Relaxed structures from a DFT study of V on Si's site at the Lomer edge dislocation in Si (Fd-3m)

They can include metastable forms and reference structures, such as a clean host or a free molecule. Learned potentials proposed many of the starting structures, and made any amorphous part.

The defect in the dipole's cell (Si559V, charge +1), relaxed in r2SCAN with forces of up to 0.13 eV/Å left:
560
Lattice="19.118 -19.3038 -1.9265 19.1181 19.3038 1.9234 0 0 15.3992" pbc="T T T"
Si 19.158 -17.243 -0.001
Si 21.19 -15.866 -0.002
Si 17.331 -15.845 -0.002
Si 15.882 -11.682 -0.001
Si 19.618 -11.741 -0.002
Si 23.463 -11.733 -0.002
Si 12.093 -11.599 -0.001
Si 25.446 -10.371 -0.002
Si 14.02 -10.323 -0.001
Si 17.774 -10.32 -0.001
Si 21.545 -10.347 -0.002
Si 8.274 -6.466 0
Si 12.114 -6.47 -0.001
Si 15.82 -6.319 -0.001
Si 19.533 -6.191 -0.001
Si 23.402 -6.163 -0.001
Si 27.358 -6.038 -0.002
Si 31.281 -6.039 -0.003
Si 10.195 -5.234 0
Si 6.492 -5.015 0
Si 13.899 -5.022 0
Si 17.576 -4.822 -0.001
Si 21.402 -4.802 -0.001
Si 25.3 -4.738 -0.001
Si 33.341 -4.742 -0.003
Si 29.32 -4.576 -0.003
Si 9.008 -1.238 -0.001
Si 11.392 -1.24 0.001
Si 5.41 -0.76 0.001
Si 14.992 -0.762 0
Si 1.537 -0.705 0.001
Si 18.876 -0.703 0.004
Si 22.768 -0.652 0.013
Si 35.902 -0.665 -0.001
Si 31.977 -0.565 -0.011
Si 26.733 -0.514 0.007
Si 18.842 -18.591 1.924
Si 17.554 -14.489 1.92
Si 21.381 -14.496 1.922
Si 19.513 -13.111 1.921
Si 23.387 -13.137 1.922
Si 15.802 -12.995 1.921
Si 10.19 -9.01 1.922
Si 14.032 -9.029 1.919
Si 17.778 -8.983 1.923
Si 21.549 -8.954 1.922
Si 25.449 -8.935 1.923
Si 29.315 -8.93 1.923
Si 8.262 -7.74 1.924
Si 12.122 -7.747 1.923
Si 15.879 -7.637 1.923
Si 19.625 -7.561 1.923
Si 23.47 -7.568 1.922
Si 27.378 -7.486 1.923
Si 10.197 -3.989 1.925
Si 6.587 -3.714 1.925
Si 13.809 -3.72 1.924
Si 17.393 -3.463 1.923
Si 21.228 -3.429 1.923
Si 25.184 -3.338 1.923
Si 33.471 -3.348 1.923
Si 29.337 -3.118 1.923
Si 8.511 -2.471 1.924
Si 11.887 -2.475 1.925
Si 4.988 -2.093 1.925
Si 15.409 -2.099 1.923
Si 19.208 -2.056 1.924
Si 23.084 -2.022 1.923
Si 35.57 -2.019 1.923
Si 27.091 -1.895 1.922
Si 31.579 -1.9 1.923
Si 7.937 1.899 1.925
Si 12.469 1.897 1.925
V 26.923 1.922 1.926
Si 3.921 2.026 1.925
Si 16.5 2.025 1.924
Si 20.42 2.07 1.924
Si 24.276 2.129 1.923
Si 34.433 2.106 1.922
Si 30.856 2.509 1.923
Si 10.2 3.112 1.924
Si 6.035 3.345 1.924
Si 14.372 3.343 1.925
Si 18.354 3.442 1.924
Si 22.24 3.513 1.924
Si 28.792 3.57 1.924
Si 32.815 3.729 1.923
Si 25.824 3.97 1.922
Si 8.256 7.482 1.924
Si 12.133 7.481 1.924
Si 16.041 7.57 1.924
Si 19.881 7.571 1.924
Si 23.604 7.649 1.923
Si 27.37 7.754 1.923
Si 10.195 8.924 1.924
Si 14.059 8.933 1.924
Si 17.955 8.961 1.924
Si 21.715 9.004 1.923
Si 25.454 9.024 1.923
Si 29.306 9.01 1.923
Si 23.682 13.003 1.923
Si 16.115 13.136 1.924
Si 19.976 13.117 1.924
Si 18.111 14.503 1.924
Si 21.928 14.495 1.924
Si 29.2 5.071 3.728
Si 19.193 -17.247 3.848
Si 21.21 -15.865 3.848
Si 17.381 -15.842 3.848
Si 15.879 -11.684 3.845
Si 19.616 -11.742 3.846
Si 23.463 -11.734 3.847
Si 12.071 -11.626 3.803
Si 25.446 -10.371 3.847
Si 10.194 -10.289 3.848
Si 14.003 -10.342 3.825
Si 17.771 -10.321 3.847
Si 21.544 -10.347 3.846
Si 8.274 -6.467 3.85
Si 12.115 -6.471 3.847
Si 15.82 -6.319 3.846
Si 19.533 -6.191 3.847
Si 23.402 -6.163 3.846
Si 27.358 -6.038 3.848
Si 31.281 -6.039 3.848
Si 10.196 -5.235 3.849
Si 6.493 -5.016 3.85
Si 13.899 -5.023 3.848
Si 17.576 -4.823 3.847
Si 21.402 -4.803 3.847
Si 25.3 -4.739 3.846
Si 33.341 -4.742 3.849
Si 29.32 -4.576 3.849
Si 9.008 -1.238 3.849
Si 11.392 -1.24 3.849
Si 5.41 -0.76 3.85
Si 14.992 -0.763 3.847
Si 1.537 -0.704 3.849
Si 18.875 -0.704 3.844
Si 22.769 -0.651 3.833
Si 35.901 -0.665 3.846
Si 26.734 -0.515 3.839
Si 7.547 0.548 3.849
Si 12.854 0.546 3.849
Si 3.6 0.672 3.85
Si 16.806 0.669 3.849
Si 20.698 0.715 3.848
Si 34.089 0.762 3.85
Si 10.196 4.572 3.849
Si 6.164 4.742 3.849
Si 14.227 4.739 3.849
Si 18.123 4.807 3.848
Si 32.989 5.021 3.843
Si 8.23 6.034 3.849
Si 12.16 6.033 3.848
Si 16.117 6.167 3.848
Si 19.978 6.202 3.846
Si 31.127 6.364 3.798
Si 25.455 10.305 3.849
Si 14.061 10.368 3.849
Si 17.957 10.351 3.85
Si 16.038 11.735 3.85
Si 23.612 11.692 3.849
Si 12.133 11.818 3.849
Si 19.875 11.752 3.849
Si 22.119 15.849 3.849
Si 18.293 15.872 3.849
Si 20.309 17.255 3.849
Si 31.978 -0.566 3.856
Si 24.604 0.785 3.859
Si 30.558 1.242 3.855
Si 28.205 1.293 3.888
Si 21.94 4.831 3.862
Si 25.576 5.107 3.917
Si 23.646 6.366 3.868
Si 27.409 6.484 3.852
Si 21.72 10.335 3.85
Si 18.847 -18.59 5.774
Si 17.574 -14.485 5.773
Si 21.39 -14.494 5.773
Si 19.526 -13.106 5.773
Si 23.392 -13.135 5.772
Si 15.823 -12.99 5.774
Si 10.195 -9.009 5.774
Si 14.024 -9.043 5.755
Si 17.777 -8.984 5.771
Si 21.548 -8.955 5.771
Si 25.448 -8.935 5.772
Si 29.315 -8.93 5.772
Si 8.265 -7.742 5.775
Si 12.126 -7.746 5.772
Si 15.873 -7.646 5.764
Si 19.624 -7.561 5.771
Si 23.469 -7.569 5.77
Si 27.378 -7.487 5.772
Si 10.198 -3.989 5.774
Si 6.587 -3.715 5.774
Si 13.809 -3.721 5.772
Si 17.392 -3.464 5.771
Si 21.229 -3.422 5.765
Si 25.178 -3.333 5.766
Si 33.469 -3.348 5.776
Si 29.327 -3.114 5.773
Si 8.51 -2.473 5.773
Si 11.887 -2.475 5.774
Si 4.988 -2.093 5.775
Si 15.408 -2.098 5.772
Si 19.205 -2.053 5.771
Si 23.08 -2.006 5.768
Si 35.568 -2.016 5.772
Si 27.08 -1.886 5.781
Si 31.574 -1.904 5.78
Si 7.939 1.898 5.774
Si 12.454 1.895 5.773
Si 3.934 2.025 5.774
Si 16.459 2.021 5.773
Si 20.318 2.052 5.774
Si 24.115 2.109 5.782
Si 34.514 2.098 5.773
Si 27.617 2.467 5.817
Si 31 2.488 5.78
Si 10.196 3.111 5.774
Si 6.041 3.345 5.774
Si 14.35 3.342 5.774
Si 18.299 3.437 5.773
Si 22.123 3.463 5.777
Si 25.709 3.731 5.786
Si 32.923 3.727 5.773
Si 29.298 3.991 5.752
Si 8.256 7.482 5.774
Si 12.134 7.481 5.774
Si 16.041 7.569 5.774
Si 19.883 7.568 5.775
Si 23.601 7.659 5.796
Si 27.383 7.757 5.78
Si 10.195 8.924 5.774
Si 14.059 8.932 5.773
Si 17.956 8.959 5.774
Si 21.71 9.008 5.781
Si 25.459 9.02 5.773
Si 23.682 13.003 5.774
Si 16.115 13.136 5.775
Si 19.976 13.117 5.775
Si 18.111 14.503 5.775
Si 21.928 14.495 5.774
Si 19.196 -17.247 7.699
Si 21.213 -15.864 7.698
Si 17.387 -15.84 7.698
Si 15.891 -11.678 7.699
Si 19.624 -11.738 7.698
Si 23.466 -11.732 7.698
Si 12.114 -11.568 7.699
Si 25.448 -10.37 7.698
Si 10.195 -10.288 7.699
Si 14.038 -10.303 7.699
Si 17.781 -10.316 7.7
Si 21.549 -10.343 7.698
Si 8.277 -6.466 7.699
Si 12.118 -6.473 7.698
Si 15.812 -6.333 7.697
Si 19.533 -6.19 7.694
Si 23.4 -6.163 7.693
Si 27.355 -6.039 7.697
Si 31.279 -6.039 7.697
Si 10.199 -5.235 7.699
Si 6.494 -5.016 7.699
Si 13.9 -5.023 7.698
Si 17.569 -4.83 7.696
Si 21.401 -4.798 7.693
Si 25.297 -4.738 7.694
Si 33.34 -4.744 7.7
Si 29.315 -4.577 7.698
Si 9.006 -1.24 7.699
Si 11.388 -1.243 7.699
Si 5.411 -0.76 7.7
Si 14.98 -0.766 7.698
Si 1.539 -0.705 7.7
Si 18.851 -0.712 7.698
Si 22.728 -0.665 7.698
Si 35.903 -0.665 7.698
Si 26.666 -0.548 7.707
Si 31.964 -0.545 7.698
Si 7.547 0.548 7.699
Si 12.846 0.546 7.699
Si 3.603 0.672 7.7
Si 16.788 0.668 7.699
Si 20.661 0.709 7.699
Si 24.536 0.766 7.702
Si 34.095 0.768 7.698
Si 28.126 1.233 7.723
Si 30.505 1.244 7.7
Si 10.195 4.572 7.699
Si 6.167 4.742 7.699
Si 14.222 4.739 7.699
Si 18.115 4.808 7.698
Si 21.927 4.822 7.701
Si 25.603 5.039 7.706
Si 33.014 5.026 7.698
Si 29.301 5.228 7.693
Si 8.231 6.035 7.699
Si 12.158 6.034 7.699
Si 16.112 6.167 7.699
Si 19.975 6.199 7.699
Si 23.673 6.321 7.701
Si 27.392 6.477 7.7
Si 31.22 6.462 7.691
Si 17.958 10.349 7.699
Si 21.719 10.338 7.705
Si 25.46 10.302 7.699
Si 14.061 10.367 7.699
Si 16.039 11.734 7.699
Si 23.615 11.689 7.698
Si 12.133 11.817 7.699
Si 19.874 11.754 7.701
Si 18.291 15.874 7.698
Si 22.119 15.851 7.699
Si 20.308 17.257 7.698
Si 18.847 -18.59 9.623
Si 17.574 -14.485 9.624
Si 21.39 -14.494 9.623
Si 19.526 -13.106 9.623
Si 23.392 -13.134 9.623
Si 15.822 -12.991 9.624
Si 10.196 -9.008 9.624
Si 14.026 -9.041 9.642
Si 17.78 -8.98 9.625
Si 21.549 -8.951 9.623
Si 25.448 -8.934 9.623
Si 29.314 -8.93 9.623
Si 8.265 -7.741 9.624
Si 12.127 -7.745 9.625
Si 15.874 -7.642 9.633
Si 19.628 -7.554 9.624
Si 23.471 -7.564 9.623
Si 27.377 -7.487 9.623
Si 10.196 -3.99 9.624
Si 6.586 -3.715 9.624
Si 13.806 -3.722 9.624
Si 17.385 -3.468 9.621
Si 21.219 -3.434 9.622
Si 25.166 -3.347 9.622
Si 33.466 -3.343 9.622
Si 29.321 -3.116 9.622
Si 8.509 -2.473 9.623
Si 11.886 -2.476 9.624
Si 4.988 -2.093 9.624
Si 15.404 -2.099 9.623
Si 19.197 -2.059 9.622
Si 23.063 -2.021 9.622
Si 35.568 -2.017 9.622
Si 27.064 -1.91 9.622
Si 31.57 -1.895 9.622
Si 7.939 1.898 9.624
Si 12.451 1.895 9.624
Si 3.936 2.025 9.624
Si 16.453 2.021 9.623
Si 20.308 2.054 9.623
Si 24.103 2.104 9.623
Si 34.519 2.102 9.622
Si 27.614 2.481 9.622
Si 31 2.478 9.623
Si 10.194 3.111 9.624
Si 6.043 3.345 9.624
Si 14.346 3.342 9.624
Si 18.292 3.437 9.624
Si 22.116 3.462 9.623
Si 25.697 3.728 9.622
Si 32.921 3.724 9.622
Si 29.306 3.986 9.622
Si 8.257 7.482 9.624
Si 12.133 7.481 9.624
Si 16.04 7.569 9.624
Si 19.88 7.567 9.623
Si 23.609 7.636 9.623
Si 27.381 7.755 9.623
Si 10.195 8.924 9.624
Si 14.059 8.932 9.624
Si 17.956 8.958 9.624
Si 21.719 8.995 9.623
Si 25.457 9.016 9.623
Si 23.684 13.002 9.623
Si 16.115 13.135 9.625
Si 19.974 13.121 9.624
Si 18.109 14.506 9.624
Si 21.929 14.494 9.623
Si 19.193 -17.247 11.549
Si 21.21 -15.865 11.548
Si 17.382 -15.842 11.548
Si 19.617 -11.74 11.55
Si 23.463 -11.733 11.548
Si 25.446 -10.37 11.548
Si 17.772 -10.318 11.549
Si 21.545 -10.345 11.548
Si 8.274 -6.466 11.55
Si 27.355 -6.039 11.548
Si 31.279 -6.038 11.548
Si 10.196 -5.234 11.55
Si 6.493 -5.015 11.549
Si 33.34 -4.743 11.545
Si 29.316 -4.576 11.547
Si 9.006 -1.24 11.548
Si 11.388 -1.242 11.549
Si 5.411 -0.761 11.55
Si 14.98 -0.765 11.548
Si 1.539 -0.705 11.55
Si 18.85 -0.713 11.547
Si 22.727 -0.665 11.547
Si 35.903 -0.664 11.547
Si 26.666 -0.548 11.538
Si 31.964 -0.545 11.546
Si 7.547 0.548 11.549
Si 12.846 0.546 11.549
Si 3.603 0.672 11.55
Si 16.788 0.668 11.548
Si 20.661 0.708 11.546
Si 24.536 0.766 11.543
Si 34.095 0.768 11.546
Si 28.126 1.233 11.522
Si 30.505 1.244 11.546
Si 10.195 4.572 11.549
Si 6.167 4.742 11.549
Si 14.222 4.739 11.549
Si 18.115 4.808 11.549
Si 21.927 4.821 11.546
Si 25.603 5.039 11.538
Si 33.013 5.025 11.547
Si 8.231 6.035 11.549
Si 12.158 6.033 11.549
Si 16.112 6.167 11.549
Si 19.975 6.199 11.548
Si 23.673 6.321 11.545
Si 27.392 6.477 11.546
Si 17.958 10.349 11.549
Si 21.719 10.338 11.542
Si 25.46 10.303 11.547
Si 14.06 10.368 11.549
Si 16.039 11.733 11.549
Si 23.615 11.69 11.548
Si 12.132 11.818 11.549
Si 19.873 11.754 11.546
Si 18.291 15.873 11.549
Si 22.119 15.85 11.548
Si 20.308 17.256 11.548
Si 15.88 -11.683 11.552
Si 12.071 -11.625 11.594
Si 10.194 -10.288 11.55
Si 14.004 -10.341 11.572
Si 12.115 -6.47 11.551
Si 15.821 -6.317 11.552
Si 19.535 -6.188 11.552
Si 23.401 -6.162 11.552
Si 13.899 -5.022 11.551
Si 17.576 -4.82 11.551
Si 21.403 -4.797 11.553
Si 25.298 -4.738 11.551
Si 29.3 5.228 11.552
Si 31.22 6.462 11.554
Si 27.616 2.467 13.428
Si 23.601 7.659 13.45
Si 18.842 -18.591 13.473
Si 17.554 -14.489 13.476
Si 21.381 -14.495 13.473
Si 19.514 -13.11 13.474
Si 23.387 -13.136 13.473
Si 15.802 -12.994 13.476
Si 10.19 -9.01 13.476
Si 14.032 -9.029 13.478
Si 17.778 -8.983 13.474
Si 21.548 -8.954 13.474
Si 25.449 -8.935 13.473
Si 29.315 -8.93 13.472
Si 8.262 -7.74 13.475
Si 12.122 -7.747 13.475
Si 15.879 -7.636 13.475
Si 19.626 -7.56 13.474
Si 23.47 -7.568 13.474
Si 27.378 -7.486 13.472
Si 10.197 -3.988 13.474
Si 6.586 -3.714 13.474
Si 13.809 -3.719 13.475
Si 17.394 -3.459 13.476
Si 21.23 -3.422 13.48
Si 25.179 -3.332 13.479
Si 33.469 -3.348 13.469
Si 29.327 -3.113 13.472
Si 8.509 -2.472 13.474
Si 11.887 -2.474 13.475
Si 4.987 -2.093 13.475
Si 15.408 -2.096 13.474
Si 19.207 -2.05 13.476
Si 23.08 -2.006 13.478
Si 35.568 -2.017 13.472
Si 27.08 -1.885 13.464
Si 31.574 -1.904 13.465
Si 7.939 1.898 13.474
Si 12.454 1.895 13.475
Si 3.935 2.025 13.475
Si 16.459 2.02 13.474
Si 20.317 2.052 13.473
Si 24.114 2.109 13.464
Si 34.514 2.098 13.471
Si 30.998 2.487 13.466
Si 10.196 3.111 13.475
Si 6.042 3.345 13.474
Si 14.35 3.342 13.475
Si 18.299 3.437 13.474
Si 22.122 3.463 13.469
Si 25.708 3.731 13.458
Si 32.922 3.726 13.472
Si 29.297 3.991 13.493
Si 8.256 7.482 13.474
Si 12.133 7.481 13.474
Si 16.041 7.569 13.474
Si 19.883 7.568 13.472
Si 27.383 7.757 13.465
Si 10.195 8.924 13.474
Si 14.059 8.932 13.474
Si 17.956 8.958 13.474
Si 21.711 9.008 13.466
Si 25.459 9.02 13.473
Si 23.682 13.003 13.472
Si 16.115 13.136 13.473
Si 19.976 13.117 13.473
Si 18.111 14.503 13.473
Si 21.928 14.495 13.473
Si 25.576 5.107 15.327
Si 7.546 0.548 15.399
Si 12.854 0.546 15.399
Si 3.6 0.671 15.4
Si 16.806 0.669 15.399
Si 20.698 0.716 15.399
Si 24.602 0.785 15.387
Si 34.089 0.761 15.394
Si 30.556 1.242 15.392
Si 28.202 1.297 15.36
Si 10.196 4.572 15.399
Si 6.164 4.742 15.399
Si 14.226 4.739 15.4
Si 18.122 4.807 15.4
Si 21.939 4.831 15.385
Si 32.989 5.021 15.402
Si 8.23 6.035 15.399
Si 12.16 6.033 15.4
Si 16.116 6.167 15.4
Si 19.977 6.202 15.401
Si 23.645 6.365 15.378
Si 31.127 6.364 15.446
Si 27.409 6.484 15.394
Si 21.721 10.335 15.396
Si 25.455 10.305 15.396
Si 14.061 10.368 15.399
Si 17.957 10.351 15.398
Si 16.038 11.735 15.398
Si 23.612 11.692 15.397
Si 12.133 11.817 15.399
Si 19.875 11.752 15.398
Si 18.291 15.873 15.399
Si 22.118 15.85 15.398
Si 20.308 17.256 15.398
Si 29.199 5.071 15.517
